Relaxed structures from a DFT study of the reaction O-H* + AlMe2(OiPr) → O-AlMe(OiPr)* + CH4 (first ligand exchange) on hydroxylated monoclinic HfO2(001), with 7.6 bridging OH per nm²

They can include metastable forms, forms that only their symmetry keeps from distorting, and reference structures, such as a clean host or a free molecule. Many lattices were held, and may come from another functional. Learned potentials proposed many of the starting structures, and made any amorphous part.

A slab (1 Al, 5 C, 29 H, 32 Hf and 73 O atoms), relaxed in r2SCAN+rVV10 with the first 36 atoms held:
140
Lattice="10.179 0 0 0 10.3684 0 0 0 27.5" pbc="T T F"
H 3.292 1.962 6
H 8.381 1.962 6.001
H 3.289 7.146 6
H 8.379 7.145 6
O 3.831 1.323 6.473
O 8.92 1.324 6.473
O 3.829 6.508 6.472
O 8.919 6.507 6.472
H 0.565 0.193 6.641
H 5.654 0.192 6.641
H 0.564 5.377 6.64
H 5.653 5.374 6.643
O 4.339 3.886 6.775
O 9.429 3.885 6.775
O 4.34 9.07 6.774
O 9.429 9.07 6.774
O 1.188 0.791 7.1
O 6.277 0.791 7.099
O 1.187 5.975 7.099
O 6.276 5.973 7.1
Hf 2.993 4.966 7.691
Hf 8.083 4.966 7.691
Hf 2.994 10.15 7.691
Hf 8.083 10.15 7.691
Hf 5.069 2.406 7.925
Hf 10.158 2.406 7.924
Hf 5.069 7.59 7.924
Hf 10.158 7.59 7.924
O 1.733 3.438 8.218
O 6.823 3.437 8.218
O 1.733 8.621 8.218
O 6.823 8.621 8.218
O 3.591 1.225 9.029
O 8.681 1.225 9.029
O 3.592 6.409 9.028
O 8.681 6.409 9.028
O 4.032 3.89 9.309
O 9.129 3.889 9.303
O 4.033 9.071 9.301
O 9.124 9.071 9.302
O 0.809 1.649 9.831
O 5.898 1.654 9.837
O 0.814 6.83 9.834
O 5.892 6.841 9.84
Hf 2.459 2.778 10.198
Hf 7.555 2.775 10.192
Hf 2.468 7.953 10.197
Hf 7.555 7.953 10.191
Hf 4.696 0.214 10.647
Hf 9.783 0.215 10.645
Hf 4.694 5.401 10.657
Hf 9.799 5.395 10.656
O 6.4 4.287 10.909
O 1.297 9.443 10.928
O 6.394 9.454 10.922
O 1.31 4.27 10.951
O 3.124 1.329 11.588
O 8.215 1.325 11.59
O 3.117 6.51 11.626
O 8.222 6.509 11.594
O 3.622 3.844 11.869
O 8.717 3.833 11.85
O 3.619 9.01 11.851
O 8.705 9.017 11.857
O 0.358 0.891 12.512
O 5.423 0.868 12.533
O 0.357 6.074 12.546
O 5.432 6.059 12.543
Hf 7.144 4.94 12.795
Hf 2.072 4.955 12.845
Hf 2.061 10.137 12.783
Hf 7.132 10.124 12.798
Hf 9.376 2.39 13.246
Hf 4.287 2.411 13.255
Hf 4.272 7.569 13.283
Hf 9.346 7.57 13.255
O 6.006 3.425 13.525
O 0.893 3.47 13.587
O 0.841 8.695 13.607
O 5.944 8.668 13.595
O 2.711 1.286 14.145
O 7.803 1.263 14.147
O 7.774 6.453 14.156
O 2.684 6.474 14.257
O 8.277 3.936 14.398
O 3.159 9.145 14.385
O 8.243 9.118 14.416
O 3.215 3.978 14.453
O 10.08 1.735 15.227
O 4.991 1.772 15.239
O 10.048 6.949 15.244
O 4.964 6.979 15.264
Hf 1.682 2.726 15.485
Hf 6.781 2.729 15.473
Hf 1.627 7.971 15.473
Hf 6.743 7.956 15.531
Hf 3.751 0.212 15.742
Hf 8.832 0.195 15.768
Hf 8.808 5.386 15.76
Hf 3.785 5.418 15.913
O 5.648 4.442 16.071
O 0.433 4.353 16.258
O 0.475 9.589 16.328
O 5.604 9.636 16.277
H 6.233 5.075 16.547
H 1.05 5.023 16.632
H 1.129 10.279 16.626
O 2.319 1.189 16.674
O 7.482 1.277 16.695
O 7.459 6.471 16.699
H 6.227 10.277 16.691
O 2.133 6.429 16.808
O 2.994 8.919 16.811
O 2.927 3.731 16.871
O 7.971 3.834 16.962
O 8.014 9.014 16.975
H 8.519 3.189 17.418
H 8.553 8.359 17.427
H 2.893 3.548 17.813
H 2.891 8.844 17.77
O 4.217 5.831 18.046
H 5.054 3.263 18.342
H 6.209 5.464 18.403
Al 2.551 6.369 18.574
C 5.257 5.339 18.928
H 1.315 4.034 19.065
C 5.048 3.869 19.25
H 1.571 8.677 19.371
C 1.451 5.025 19.513
H 0.436 5.437 19.625
C 2.46 8.069 19.594
H 3.328 8.743 19.581
H 4.102 3.716 19.782
H 5.856 3.512 19.895
H 5.443 7.247 19.924
C 5.301 6.194 20.179
H 1.806 4.862 20.539
H 2.346 7.778 20.646
H 6.131 5.878 20.815
H 4.378 6.097 20.763

A slab (1 Al, 5 C, 29 H, 32 Hf and 73 O atoms), relaxed in r2SCAN+rVV10 with the first 36 atoms held:
140
Lattice="10.179 0 0 0 10.3684 0 0 0 27.5" pbc="T T F"
H 3.292 1.962 6
H 8.381 1.962 6.001
H 3.289 7.146 6
H 8.379 7.145 6
O 3.831 1.323 6.473
O 8.92 1.324 6.473
O 3.829 6.508 6.472
O 8.919 6.507 6.472
H 0.565 0.193 6.641
H 5.654 0.192 6.641
H 0.564 5.377 6.64
H 5.653 5.374 6.643
O 4.339 3.886 6.775
O 9.429 3.885 6.775
O 4.34 9.07 6.774
O 9.429 9.07 6.774
O 1.188 0.791 7.1
O 6.277 0.791 7.099
O 1.187 5.975 7.099
O 6.276 5.973 7.1
Hf 2.993 4.966 7.691
Hf 8.083 4.966 7.691
Hf 2.994 10.15 7.691
Hf 8.083 10.15 7.691
Hf 5.069 2.406 7.925
Hf 10.158 2.406 7.924
Hf 5.069 7.59 7.924
Hf 10.158 7.59 7.924
O 1.733 3.438 8.218
O 6.823 3.437 8.218
O 1.733 8.621 8.218
O 6.823 8.621 8.218
O 3.591 1.225 9.029
O 8.681 1.225 9.029
O 3.592 6.409 9.028
O 8.681 6.409 9.028
O 4.026 3.884 9.323
O 9.129 3.89 9.304
O 4.036 9.072 9.293
O 9.122 9.069 9.305
O 0.813 1.647 9.832
O 5.905 1.648 9.82
O 0.815 6.828 9.825
O 5.897 6.83 9.836
Hf 2.456 2.776 10.212
Hf 7.555 2.772 10.188
Hf 2.466 7.958 10.188
Hf 7.555 7.951 10.195
Hf 4.698 0.221 10.641
Hf 9.782 0.214 10.649
Hf 4.691 5.399 10.659
Hf 9.799 5.402 10.654
O 6.387 4.264 10.925
O 1.285 9.433 10.94
O 6.39 9.451 10.922
O 1.312 4.273 10.955
O 3.122 1.327 11.606
O 8.216 1.331 11.589
O 3.12 6.516 11.609
O 8.229 6.507 11.594
O 3.62 9.023 11.819
O 3.613 3.844 11.924
O 8.717 3.837 11.854
O 8.705 9.02 11.866
O 0.353 0.903 12.514
O 5.445 0.903 12.506
O 0.379 6.094 12.532
O 5.446 6.081 12.519
Hf 7.134 4.938 12.792
Hf 2.058 10.144 12.792
Hf 7.138 10.13 12.794
Hf 2.07 4.955 12.851
Hf 9.378 2.402 13.246
Hf 4.276 7.599 13.233
Hf 4.272 2.36 13.31
Hf 9.367 7.571 13.274
O 0.897 3.48 13.593
O 5.931 3.496 13.588
O 0.829 8.732 13.646
O 5.949 8.689 13.59
O 7.809 1.27 14.145
O 7.762 6.459 14.147
O 2.654 1.267 14.202
O 2.738 6.47 14.218
O 3.192 9.133 14.326
O 8.247 3.927 14.396
O 8.245 9.124 14.431
O 3.192 3.947 14.585
O 5.016 1.692 15.203
O 10.089 1.745 15.247
O 10.049 6.927 15.23
O 5.011 6.953 15.215
Hf 6.754 2.706 15.467
Hf 1.64 2.751 15.537
Hf 1.673 8.005 15.493
Hf 6.76 7.984 15.528
Hf 8.768 5.41 15.744
Hf 3.679 0.128 15.834
Hf 8.817 0.211 15.778
Hf 3.858 5.467 15.832
O 5.541 4.294 16.25
O 0.388 4.381 16.227
O 5.552 9.587 16.312
H 1.009 5.146 16.359
O 0.373 9.539 16.352
O 7.484 1.299 16.709
O 2.117 6.296 16.704
O 7.485 6.534 16.707
O 2.51 1.451 16.773
O 2.796 8.996 16.801
H 6.162 10.216 16.751
H 6.111 4.742 16.899
H 1.026 9.985 16.919
O 7.927 3.868 16.971
O 7.959 9.064 17.005
O 2.73 3.962 17.294
H 8.453 3.21 17.434
H 8.538 8.395 17.384
H 3.163 3.157 17.622
O 4.211 5.984 18.014
Al 2.507 5.532 18.261
H 6.233 6.026 18.358
C 5.31 5.975 18.947
H 1.591 9.29 19.038
H 5.36 3.816 19.12
H 5.191 8.113 19.149
H 0.628 0.398 19.263
H 10.04 9.174 19.48
H 0.387 5.357 19.628
C 0.782 9.744 19.613
C 5.295 4.697 19.766
C 5.217 7.23 19.792
C 1.429 5.607 19.859
H 1.43 6.611 20.297
H 4.382 4.63 20.371
H 6.148 4.671 20.45
H 4.306 7.218 20.403
H 6.078 7.306 20.462
H 1.758 4.91 20.635
H 1.043 9.767 20.671

A slab (1 Al, 5 C, 29 H, 32 Hf and 73 O atoms), relaxed in r2SCAN+rVV10 with the first 36 atoms held:
140
Lattice="10.179 0 0 0 10.3684 0 0 0 27.5" pbc="T T F"
H 3.292 1.962 6
H 8.381 1.962 6.001
H 3.289 7.146 6
H 8.379 7.145 6
O 3.831 1.323 6.473
O 8.92 1.323 6.473
O 3.829 6.508 6.472
O 8.919 6.507 6.472
H 0.565 0.193 6.641
H 5.654 0.192 6.641
H 0.564 5.377 6.64
H 5.653 5.374 6.643
O 4.339 3.886 6.775
O 9.429 3.885 6.775
O 4.34 9.069 6.774
O 9.429 9.069 6.774
O 1.188 0.791 7.1
O 6.277 0.791 7.099
O 1.187 5.975 7.099
O 6.276 5.973 7.1
Hf 2.993 4.966 7.691
Hf 8.083 4.966 7.691
Hf 2.994 10.15 7.691
Hf 8.083 10.15 7.691
Hf 5.069 2.405 7.925
Hf 10.159 2.406 7.924
Hf 5.069 7.59 7.924
Hf 10.158 7.59 7.924
O 1.733 3.438 8.218
O 6.823 3.437 8.218
O 1.733 8.621 8.218
O 6.823 8.621 8.218
O 3.591 1.225 9.029
O 8.681 1.225 9.029
O 3.591 6.409 9.028
O 8.681 6.409 9.028
O 4.031 3.89 9.309
O 9.129 3.889 9.303
O 4.033 9.07 9.302
O 9.124 9.071 9.302
O 0.809 1.649 9.831
O 5.898 1.654 9.836
O 0.814 6.829 9.834
O 5.892 6.84 9.84
Hf 2.459 2.778 10.198
Hf 7.555 2.775 10.192
Hf 2.468 7.953 10.197
Hf 7.554 7.953 10.191
Hf 4.696 0.214 10.647
Hf 9.783 0.215 10.645
Hf 4.694 5.401 10.657
Hf 9.799 5.395 10.656
O 6.398 4.285 10.911
O 1.297 9.443 10.928
O 6.392 9.452 10.923
O 1.31 4.27 10.952
O 3.123 1.328 11.588
O 8.215 1.325 11.59
O 3.116 6.51 11.626
O 8.222 6.509 11.594
O 3.621 3.844 11.871
O 8.716 3.833 11.851
O 3.619 9.01 11.852
O 8.704 9.018 11.857
O 0.358 0.891 12.513
O 5.425 0.871 12.531
O 0.358 6.074 12.547
O 5.433 6.062 12.541
Hf 7.143 4.939 12.795
Hf 2.072 4.955 12.846
Hf 2.061 10.137 12.783
Hf 7.132 10.125 12.798
Hf 9.376 2.39 13.248
Hf 4.286 2.411 13.257
Hf 4.272 7.569 13.284
Hf 9.345 7.57 13.254
O 6.002 3.43 13.53
O 0.894 3.47 13.589
O 0.84 8.695 13.606
O 5.944 8.669 13.596
O 2.711 1.286 14.147
O 7.802 1.264 14.148
O 7.773 6.452 14.156
O 2.684 6.475 14.258
O 8.275 3.935 14.399
O 3.158 9.145 14.385
O 8.244 9.118 14.416
O 3.214 3.979 14.458
O 10.08 1.736 15.229
O 4.99 1.77 15.24
O 10.046 6.948 15.242
O 4.965 6.976 15.263
Hf 1.683 2.726 15.489
Hf 6.779 2.73 15.477
Hf 1.624 7.972 15.471
Hf 6.743 7.956 15.531
Hf 3.75 0.21 15.743
Hf 8.832 0.196 15.768
Hf 8.808 5.386 15.759
Hf 3.782 5.421 15.917
O 5.642 4.437 16.086
O 0.432 4.353 16.259
O 0.474 9.589 16.327
O 5.602 9.634 16.28
H 1.049 5.031 16.623
H 6.229 5.063 16.565
H 1.129 10.28 16.626
O 2.317 1.185 16.675
O 7.481 1.277 16.695
O 7.463 6.474 16.7
H 6.226 10.275 16.693
O 2.118 6.421 16.804
O 2.995 8.912 16.81
O 2.929 3.731 16.876
O 7.969 3.834 16.962
O 8.013 9.016 16.976
H 8.517 3.191 17.421
H 8.55 8.356 17.422
H 2.871 3.573 17.822
H 2.89 8.832 17.768
O 4.201 5.858 18.05
H 5.071 3.319 18.42
H 6.201 5.535 18.404
Al 2.524 6.365 18.573
C 5.255 5.412 18.94
H 1.381 3.984 19.104
C 5.071 3.951 19.311
H 1.469 8.65 19.32
C 1.452 4.997 19.516
H 0.415 5.362 19.571
C 2.366 8.07 19.579
H 3.212 8.77 19.59
H 4.134 3.801 19.859
H 5.414 7.359 19.865
H 5.893 3.624 19.953
C 5.293 6.314 20.16
H 1.775 4.892 20.56
H 2.227 7.785 20.63
H 6.134 6.036 20.801
H 4.377 6.22 20.755

A slab (1 Al, 5 C, 29 H, 32 Hf and 73 O atoms), relaxed in r2SCAN+rVV10 with the first 36 atoms held:
140
Lattice="10.179 0 0 0 10.3684 0 0 0 27.5" pbc="T T F"
H 3.292 1.962 6
H 8.381 1.962 6.001
H 3.289 7.146 6
H 8.379 7.145 6
O 3.831 1.323 6.473
O 8.92 1.323 6.473
O 3.829 6.508 6.472
O 8.919 6.507 6.472
H 0.565 0.193 6.641
H 5.654 0.192 6.641
H 0.564 5.377 6.64
H 5.653 5.374 6.643
O 4.339 3.886 6.775
O 9.429 3.885 6.775
O 4.34 9.069 6.774
O 9.429 9.069 6.774
O 1.188 0.791 7.1
O 6.277 0.791 7.099
O 1.187 5.975 7.099
O 6.276 5.973 7.1
Hf 2.993 4.966 7.691
Hf 8.083 4.966 7.691
Hf 2.994 10.15 7.691
Hf 8.083 10.15 7.691
Hf 5.069 2.405 7.925
Hf 10.159 2.406 7.924
Hf 5.069 7.59 7.924
Hf 10.158 7.59 7.924
O 1.733 3.438 8.218
O 6.823 3.437 8.218
O 1.733 8.621 8.218
O 6.823 8.621 8.218
O 3.591 1.225 9.029
O 8.681 1.225 9.029
O 3.591 6.409 9.028
O 8.681 6.409 9.028
O 4.031 3.89 9.311
O 9.129 3.889 9.302
O 4.034 9.071 9.301
O 9.124 9.071 9.301
O 0.808 1.652 9.831
O 5.899 1.653 9.835
O 0.814 6.832 9.835
O 5.893 6.839 9.838
Hf 2.458 2.779 10.2
Hf 7.555 2.775 10.192
Hf 2.469 7.954 10.197
Hf 7.553 7.954 10.189
Hf 4.696 0.215 10.647
Hf 9.782 0.215 10.645
Hf 4.692 5.402 10.658
Hf 9.801 5.394 10.656
O 6.394 4.281 10.913
O 1.299 9.447 10.924
O 6.389 9.451 10.925
O 1.313 4.273 10.952
O 3.124 1.33 11.588
O 8.215 1.326 11.591
O 3.116 6.511 11.627
O 8.224 6.509 11.591
O 8.717 3.833 11.848
O 3.621 3.846 11.879
O 3.62 9.01 11.852
O 8.702 9.02 11.853
O 0.358 0.891 12.513
O 5.426 0.878 12.531
O 0.356 6.071 12.549
O 5.435 6.066 12.539
Hf 7.142 4.94 12.792
Hf 2.063 10.141 12.78
Hf 7.131 10.127 12.799
Hf 2.074 4.958 12.853
Hf 9.378 2.391 13.247
Hf 9.343 7.572 13.246
Hf 4.287 2.413 13.262
Hf 4.271 7.567 13.287
O 5.995 3.443 13.544
O 0.902 3.465 13.585
O 0.841 8.696 13.593
O 5.94 8.672 13.601
O 2.712 1.289 14.148
O 7.801 1.268 14.147
O 7.77 6.455 14.146
O 2.69 6.476 14.259
O 8.274 3.935 14.39
O 3.158 9.149 14.383
O 8.243 9.121 14.411
O 3.219 3.987 14.478
O 10.08 1.74 15.229
O 4.991 1.769 15.242
O 10.039 6.958 15.229
O 4.965 6.971 15.272
Hf 1.686 2.727 15.492
Hf 6.776 2.736 15.482
Hf 1.619 7.979 15.457
Hf 6.743 7.955 15.528
Hf 3.751 0.209 15.745
Hf 8.813 5.387 15.743
Hf 8.828 0.2 15.765
Hf 3.786 5.422 15.948
O 5.643 4.438 16.125
O 0.436 4.358 16.236
O 0.471 9.593 16.32
O 5.601 9.631 16.283
H 1.049 5.047 16.587
H 6.227 5.069 16.604
H 1.127 10.284 16.618
O 2.316 1.183 16.675
O 7.478 1.277 16.694
O 7.467 6.465 16.687
H 6.224 10.271 16.698
O 2.082 6.423 16.777
O 2.99 8.908 16.809
O 2.924 3.731 16.897
O 7.997 3.829 16.949
O 8.012 9.013 16.972
H 8.558 3.187 17.394
H 8.561 8.359 17.414
H 2.814 3.613 17.844
H 2.87 8.842 17.766
O 4.122 5.89 18.109
H 6.337 4.167 18.6
Al 2.426 6.39 18.55
H 6.672 6.692 18.742
H 1.187 4.04 18.976
H 4.771 3.47 19.063
C 5.511 4.238 19.308
C 4.894 5.622 19.312
H 1.423 8.675 19.358
C 1.332 5.015 19.455
C 5.914 6.721 19.527
H 5.431 7.701 19.516
H 0.318 5.426 19.581
C 2.315 8.076 19.59
H 3.171 8.765 19.593
H 4.17 5.657 20.147
H 5.904 4.019 20.305
H 1.686 4.819 20.475
H 6.404 6.59 20.497
H 2.191 7.778 20.639

A slab (1 Al, 5 C, 29 H, 32 Hf and 73 O atoms), relaxed in r2SCAN+rVV10 with the first 36 atoms held:
140
Lattice="10.179 0 0 0 10.3684 0 0 0 27.5" pbc="T T F"
H 3.292 1.962 6
H 8.381 1.962 6.001
H 3.289 7.146 6
H 8.379 7.145 6
O 3.831 1.323 6.473
O 8.92 1.323 6.473
O 3.829 6.508 6.472
O 8.919 6.507 6.472
H 0.565 0.193 6.641
H 5.654 0.192 6.641
H 0.564 5.377 6.64
H 5.653 5.374 6.643
O 4.339 3.886 6.775
O 9.429 3.885 6.775
O 4.34 9.069 6.774
O 9.429 9.069 6.774
O 1.188 0.791 7.1
O 6.277 0.791 7.099
O 1.187 5.975 7.099
O 6.276 5.973 7.1
Hf 2.993 4.966 7.691
Hf 8.083 4.966 7.691
Hf 2.994 10.15 7.691
Hf 8.083 10.15 7.691
Hf 5.069 2.405 7.925
Hf 10.159 2.406 7.924
Hf 5.069 7.59 7.924
Hf 10.158 7.59 7.924
O 1.733 3.438 8.218
O 6.823 3.437 8.218
O 1.733 8.621 8.218
O 6.823 8.621 8.218
O 3.591 1.225 9.029
O 8.681 1.225 9.029
O 3.591 6.409 9.028
O 8.681 6.409 9.028
O 4.034 3.887 9.301
O 9.123 3.886 9.301
O 4.039 9.073 9.303
O 9.12 9.074 9.312
O 5.902 1.648 9.835
O 0.805 1.652 9.838
O 0.811 6.835 9.831
O 5.897 6.836 9.832
Hf 2.464 2.769 10.19
Hf 7.558 2.771 10.197
Hf 2.465 7.959 10.191
Hf 7.547 7.963 10.2
Hf 4.692 5.4 10.644
Hf 9.786 5.399 10.646
Hf 4.711 0.21 10.656
Hf 9.78 0.219 10.659
O 1.299 4.264 10.928
O 6.388 4.263 10.924
O 1.301 9.462 10.918
O 6.404 9.459 10.95
O 3.134 1.325 11.592
O 8.205 1.328 11.627
O 3.125 6.511 11.589
O 8.214 6.513 11.588
O 3.626 9.019 11.848
O 3.612 3.836 11.853
O 8.71 3.827 11.851
O 8.711 9.03 11.88
O 0.345 0.888 12.542
O 5.447 0.885 12.549
O 0.341 6.068 12.525
O 5.444 6.074 12.513
Hf 2.043 4.944 12.798
Hf 7.15 4.958 12.781
Hf 2.049 10.122 12.793
Hf 7.166 10.142 12.852
Hf 4.255 2.387 13.246
Hf 4.291 7.578 13.247
Hf 9.359 2.391 13.287
Hf 9.376 7.592 13.262
O 0.847 3.499 13.612
O 5.929 3.507 13.595
O 0.9 8.629 13.553
O 5.997 8.647 13.58
O 2.676 1.272 14.149
O 2.716 6.452 14.147
O 7.803 6.476 14.148
O 7.784 1.292 14.258
O 3.156 3.938 14.411
O 8.234 3.972 14.376
O 3.181 9.119 14.39
O 8.312 9.169 14.48
O 4.945 1.774 15.228
O 4.995 6.93 15.226
O 10.09 6.928 15.24
O 10.049 1.801 15.281
Hf 1.666 2.765 15.527
Hf 6.705 2.793 15.466
Hf 1.686 7.915 15.486
Hf 6.781 7.916 15.494
Hf 3.721 0.199 15.743
Hf 3.751 5.387 15.761
Hf 8.834 5.388 15.755
Hf 8.872 0.241 15.943
O 0.543 9.613 16.138
O 5.525 9.544 16.22
O 0.491 4.409 16.326
O 5.587 4.412 16.309
H 6.142 10.246 16.546
H 1.129 10.237 16.622
O 2.375 1.276 16.692
H 1.117 5.04 16.746
H 6.23 5.087 16.664
O 7.403 6.368 16.669
O 2.397 6.455 16.691
O 7.15 1.217 16.761
O 8.085 3.725 16.861
O 8.022 8.928 16.909
O 2.91 9.007 16.946
O 2.937 3.827 16.964
H 8.718 3.177 17.338
H 3.483 3.184 17.425
H 3.457 8.361 17.402
H 7.864 8.826 17.854
O 9.203 0.883 18.074
Al 7.448 1.163 18.558
H 1.455 2.025 18.649
H 1.455 9.852 18.629
H 5.966 9.347 18.801
H 6.23 3.343 19.142
H 10.157 8.983 19.094
C 10.009 0.766 19.281
C 0.616 9.842 19.326
C 0.7 1.996 19.437
H 0.097 2.907 19.398
C 6.647 9.937 19.425
C 7.097 2.813 19.56
H 7.905 3.551 19.571
H 7.389 9.234 19.832
H 9.29 0.748 20.121
H 1.021 9.702 20.333
H 6.06 10.258 20.295
H 1.211 1.972 20.404
H 6.85 2.584 20.603

A slab (1 Al, 5 C, 29 H, 32 Hf and 73 O atoms), relaxed in r2SCAN+rVV10 with the first 36 atoms held:
140
Lattice="10.179 0 0 0 10.3684 0 0 0 27.5" pbc="T T F"
H 3.292 1.962 6
H 8.381 1.962 6.001
H 3.289 7.146 6
H 8.379 7.145 6
O 3.831 1.323 6.473
O 8.92 1.324 6.473
O 3.829 6.508 6.472
O 8.919 6.507 6.472
H 0.565 0.193 6.641
H 5.654 0.192 6.641
H 0.564 5.377 6.64
H 5.653 5.374 6.643
O 4.339 3.886 6.775
O 9.429 3.885 6.775
O 4.34 9.07 6.774
O 9.429 9.07 6.774
O 1.188 0.791 7.1
O 6.277 0.791 7.099
O 1.187 5.975 7.099
O 6.276 5.973 7.1
Hf 2.993 4.966 7.691
Hf 8.083 4.966 7.691
Hf 2.994 10.15 7.691
Hf 8.083 10.15 7.691
Hf 5.069 2.406 7.925
Hf 10.158 2.406 7.924
Hf 5.069 7.59 7.924
Hf 10.158 7.59 7.924
O 1.733 3.438 8.218
O 6.823 3.437 8.218
O 1.733 8.621 8.218
O 6.823 8.621 8.218
O 3.591 1.225 9.029
O 8.681 1.225 9.029
O 3.592 6.409 9.028
O 8.681 6.409 9.028
O 4.031 3.89 9.31
O 9.129 3.889 9.303
O 4.033 9.071 9.301
O 9.124 9.071 9.302
O 0.809 1.65 9.83
O 5.898 1.655 9.836
O 0.814 6.83 9.834
O 5.892 6.841 9.839
Hf 2.458 2.778 10.199
Hf 7.555 2.776 10.193
Hf 2.468 7.954 10.197
Hf 7.554 7.954 10.191
Hf 4.696 0.215 10.647
Hf 9.782 0.216 10.645
Hf 4.693 5.402 10.657
Hf 9.799 5.396 10.656
O 6.397 4.284 10.912
O 1.297 9.444 10.928
O 6.392 9.454 10.923
O 1.31 4.27 10.953
O 3.123 1.33 11.588
O 8.215 1.326 11.591
O 3.116 6.511 11.627
O 8.223 6.51 11.594
O 3.621 3.846 11.874
O 8.716 3.835 11.852
O 3.62 9.012 11.85
O 8.704 9.02 11.855
O 0.358 0.894 12.513
O 5.425 0.875 12.531
O 0.358 6.076 12.547
O 5.434 6.065 12.54
Hf 7.143 4.942 12.795
Hf 2.072 4.957 12.848
Hf 2.061 10.14 12.782
Hf 7.133 10.129 12.797
Hf 9.377 2.393 13.249
Hf 4.287 2.414 13.259
Hf 4.273 7.571 13.283
Hf 9.345 7.572 13.252
O 6.001 3.436 13.534
O 0.893 3.475 13.593
O 0.84 8.698 13.604
O 5.944 8.671 13.594
O 2.71 1.29 14.147
O 7.802 1.268 14.148
O 7.773 6.456 14.154
O 2.685 6.477 14.259
O 8.275 3.938 14.401
O 3.158 9.148 14.382
O 8.244 9.122 14.414
O 3.213 3.982 14.463
O 10.082 1.74 15.23
O 4.99 1.775 15.241
O 10.045 6.952 15.24
O 4.966 6.979 15.26
Hf 1.684 2.732 15.494
Hf 6.778 2.736 15.48
Hf 1.623 7.977 15.468
Hf 6.744 7.96 15.528
Hf 3.75 0.214 15.741
Hf 8.831 0.201 15.767
Hf 8.809 5.39 15.759
Hf 3.781 5.429 15.921
O 5.637 4.439 16.097
O 0.432 4.356 16.265
O 0.474 9.593 16.325
O 5.603 9.637 16.275
H 1.048 5.031 16.634
H 6.228 5.068 16.568
H 1.128 10.284 16.623
O 2.32 1.192 16.677
O 7.481 1.281 16.695
O 7.464 6.478 16.698
H 6.225 10.279 16.689
O 2.114 6.432 16.805
O 2.994 8.919 16.807
O 2.93 3.742 16.886
O 7.969 3.839 16.964
O 8.012 9.02 16.974
H 8.518 3.195 17.42
H 8.548 8.359 17.422
H 2.879 3.584 17.832
H 2.879 8.851 17.765
O 4.204 5.898 18.047
H 6.207 5.586 18.398
H 5.079 3.378 18.499
Al 2.529 6.405 18.572
C 5.264 5.486 18.945
H 1.381 4.036 19.135
H 1.472 8.697 19.311
C 5.078 4.04 19.368
C 1.467 5.05 19.54
H 0.434 5.422 19.619
C 2.371 8.118 19.57
H 3.216 8.819 19.577
H 5.436 7.465 19.794
H 4.138 3.911 19.918
H 5.898 3.733 20.023
C 5.313 6.433 20.129
H 1.814 4.948 20.577
H 2.234 7.836 20.622
H 4.399 6.367 20.732
H 6.156 6.176 20.776

A slab (1 Al, 4 C, 25 H, 32 Hf and 73 O atoms), relaxed in r2SCAN+rVV10 with the first 36 atoms held:
135
Lattice="10.179 0 0 0 10.3684 0 0 0 27.5" pbc="T T F"
H 3.292 1.962 6
H 8.381 1.962 6.001
H 3.289 7.146 6
H 8.379 7.145 6
O 3.831 1.323 6.473
O 8.92 1.323 6.473
O 3.829 6.508 6.472
O 8.919 6.507 6.472
H 0.565 0.193 6.641
H 5.654 0.192 6.641
H 0.564 5.377 6.64
H 5.653 5.374 6.643
O 4.339 3.886 6.775
O 9.429 3.885 6.775
O 4.34 9.069 6.774
O 9.429 9.069 6.774
O 1.188 0.791 7.1
O 6.277 0.791 7.099
O 1.187 5.975 7.099
O 6.276 5.973 7.1
Hf 2.993 4.966 7.691
Hf 8.083 4.966 7.691
Hf 2.994 10.15 7.691
Hf 8.083 10.15 7.691
Hf 5.069 2.405 7.925
Hf 10.159 2.406 7.924
Hf 5.069 7.59 7.924
Hf 10.158 7.59 7.924
O 1.733 3.438 8.218
O 6.823 3.437 8.218
O 1.733 8.621 8.218
O 6.823 8.621 8.218
O 3.591 1.225 9.029
O 8.681 1.225 9.029
O 3.591 6.409 9.028
O 8.681 6.409 9.028
O 4.034 3.886 9.302
O 9.122 3.887 9.304
O 4.031 9.07 9.311
O 9.125 9.073 9.311
O 0.811 1.647 9.839
O 5.903 1.64 9.823
O 0.811 6.834 9.829
O 5.905 6.827 9.823
Hf 2.466 2.773 10.196
Hf 7.552 2.769 10.191
Hf 2.457 7.964 10.202
Hf 7.553 7.955 10.194
Hf 4.695 0.218 10.65
Hf 4.693 5.404 10.647
Hf 9.785 5.402 10.645
Hf 9.798 0.212 10.664
O 1.296 4.262 10.93
O 6.379 4.254 10.937
O 6.388 9.446 10.935
O 1.306 9.452 10.957
O 3.127 1.325 11.601
O 8.22 1.329 11.602
O 3.123 6.517 11.594
O 8.218 6.511 11.587
O 3.616 3.835 11.855
O 8.702 3.842 11.856
O 3.622 9.033 11.882
O 8.709 9.02 11.871
O 5.462 0.911 12.507
O 0.358 6.081 12.517
O 5.445 6.095 12.508
O 0.349 0.887 12.558
Hf 2.053 4.944 12.798
Hf 7.134 4.957 12.797
Hf 7.136 10.127 12.8
Hf 2.076 10.142 12.857
Hf 4.265 2.376 13.263
Hf 9.357 2.407 13.251
Hf 4.266 7.586 13.267
Hf 9.386 7.576 13.261
O 0.842 3.502 13.599
O 5.928 3.525 13.633
O 0.88 8.679 13.616
O 5.962 8.671 13.594
O 7.816 6.45 14.146
O 2.706 1.298 14.181
O 7.774 1.279 14.185
O 2.695 6.463 14.157
O 3.154 3.943 14.4
O 8.238 3.945 14.412
O 8.273 9.123 14.433
O 3.2 9.138 14.486
O 5.009 1.734 15.2
O 5.014 6.867 15.2
O 10.021 1.794 15.26
O 10.09 6.939 15.252
Hf 1.66 2.742 15.508
Hf 6.73 2.774 15.489
Hf 6.721 7.936 15.5
Hf 1.69 7.951 15.528
Hf 8.859 0.206 15.727
Hf 3.729 5.38 15.754
Hf 8.831 5.405 15.766
Hf 3.8 0.222 15.976
O 0.471 4.399 16.318
O 5.56 4.379 16.33
O 5.594 9.432 16.33
O 0.454 9.607 16.267
H 1.097 10.291 16.616
O 2.207 1.216 16.671
H 1.101 5.029 16.733
O 2.388 6.444 16.698
O 7.498 6.497 16.708
O 7.407 1.207 16.772
H 6.183 4.993 16.774
O 2.934 3.79 16.936
O 7.995 3.8 16.94
O 2.841 8.984 17.036
O 7.965 9.101 17.013
H 3.545 3.187 17.371
H 8.55 3.203 17.448
H 3.345 8.326 17.523
H 8.433 8.49 17.592
Al 6.404 10.339 17.692
O 4.755 0.826 17.84
H 3.221 1.933 18.604
H 5.361 3.214 18.834
C 4.124 1.442 18.983
C 6.962 9.822 19.511
H 2.942 10.085 19.465
C 5.048 2.484 19.588
H 8.052 9.92 19.606
H 6.746 8.756 19.672
C 3.638 0.393 19.968
H 5.947 2.027 20.008
H 4.534 3.024 20.388
H 4.462 10.179 20.383
H 6.528 10.354 20.359
H 3.108 0.877 20.793
